Relaxed crystal structures

SiAsH5 (Cmc21), relaxed in r2SCAN+D4:
{"group": "Cmc2_1", "cell": {"a": 5.209, "b": 7.425, "c": 10.778}, "sites": [["As", "4a", 0, 0.244, 0.9], ["Si", "4a", 0, 0.4493, 0.0673], ["H", "4a", 0, 0.6411, 0.0285], ["H", "8b", 0.2322, 0.4159, 0.1437], ["H", "8b", 0.2109, 0.3468, 0.8335]]}

AsClF4 (Cmcm), relaxed in r2SCAN+D4:
{"group": "Cmcm", "cell": {"a": 5.756, "b": 11.351, "c": 6.452}, "sites": [["As", "4c", 0, 0.3027, 0.25], ["Cl", "4c", 0, 0.1185, 0.25], ["F", "8g", 0.2455, 0.3842, 0.25], ["F", "8f", 0, 0.308, 0.5183]]}
